Relaxed point defects in Sm4RhSn4 (C2/m)

Each is one defect in a periodic cell, named by the atoms that it adds and removes. Nearby atoms may have rearranged, and its site needn't be the most stable one. Unless it was free, the lattice is the bulk crystal's, which may come from another functional.

One Sn vacancy (Rh10Sm40Sn39), relaxed in r2SCAN:
89
Lattice="-4.9878 0 18.5709 16.358 0 -18.5676 22.0431 11.409 -18.5659" pbc="T T T"
Sm 31.063 9.163 -29.559
Sn 28.71 6.834 -28.372
Rh 26.833 6.819 -26.245
Sm 29.364 9.124 -26.19
Sm 26.188 9.121 -24.164
Sm 29.235 9.121 -21.858
Sm 23.549 6.84 -21.847
Sn 26.69 6.847 -21.844
Sn 23.084 4.565 -19.67
Sn 23.087 9.121 -19.67
Sm 26.198 9.152 -19.629
Sm 17.888 4.569 -17.477
Sm 23.573 6.84 -17.476
Sn 20.99 9.148 -17.46
Sm 29.257 9.145 -17.539
Sn 20.994 4.555 -17.447
Sm 14.853 0 -15.284
Sn 17.403 2.271 -15.287
Sn 17.388 6.91 -15.284
Sm 20.525 6.854 -15.283
Sn 23.088 9.138 -15.285
Sm 26.243 9.174 -15.273
Sn 15.507 2.262 -13.026
Sm 17.89 4.56 -12.981
Sn 21.183 4.572 -13.024
Sn 15.498 6.837 -13.025
Sm 23.576 6.849 -12.979
Sn 21.192 9.147 -13.024
Sm 17.883 9.099 -12.875
Rh 11.613 0 -10.911
Rh 17.248 2.287 -10.908
Sm 14.732 4.561 -10.949
Sm 20.417 6.848 -10.948
Rh 17.271 6.884 -10.921
Rh 22.933 9.122 -10.906
Sn 18.037 4.575 -9.803
Sn 12.335 2.275 -9.728
Sn 18.02 9.134 -9.726
Sn 9.706 0 -8.788
Sn 15.385 2.29 -8.77
Sn 15.387 6.871 -8.803
Sn 21.07 9.119 -8.768
Rh 16.16 4.59 -7.676
Sm 13.023 0 -7.581
Rh 10.457 2.274 -7.642
Sm 13.023 4.579 -7.607
Sm 18.708 6.83 -7.605
Rh 16.142 9.135 -7.64
Sn 6.525 0 -5.553
Sm 9.83 0 -5.593
Sm 15.515 2.288 -5.594
Sm 9.832 4.566 -5.613
Sm 15.517 6.843 -5.611
Sn 12.212 2.292 -5.541
Sn 17.892 4.562 -5.545
Sn 12.207 6.847 -5.546
Sn 17.898 9.117 -5.539
Sn 4.631 0 -3.312
Sm 7.192 2.287 -3.292
Sn 10.339 2.288 -3.28
Sm 12.876 4.569 -3.278
Sn 16.017 4.562 -3.274
Sn 16.024 9.121 -3.279
Sn 6.736 0 -1.138
Sm 9.839 0 -1.081
Sm 4.155 2.257 -1.063
Sn 12.414 2.288 -1.1
Sm 9.836 4.563 -1.059
Sn 12.411 6.844 -1.101
Sm 15.522 6.846 -1.058
Sm 7.214 2.264 1.027
Sm 1.579 0 1.063
Sn 10.317 2.261 1.109
Sn 10.322 6.854 1.122
Sn 4.785 0 1.159
Sm 4.2 2.235 3.293
Sn 6.715 4.499 3.286
Sm 9.852 4.555 3.286
Sn 4.925 0 5.484
Sm 1.573 0 5.604
Sm 7.21 2.31 5.695
Sm -1.626 0 7.64
Sm 4.032 2.246 7.578
Rh 6.598 4.525 7.649
Sn 1.654 0 8.788
Sn 4.714 4.538 9.767
Rh -0.195 0 10.901
Sm 2.333 2.285 10.947
Sm -3.486 0 15.29
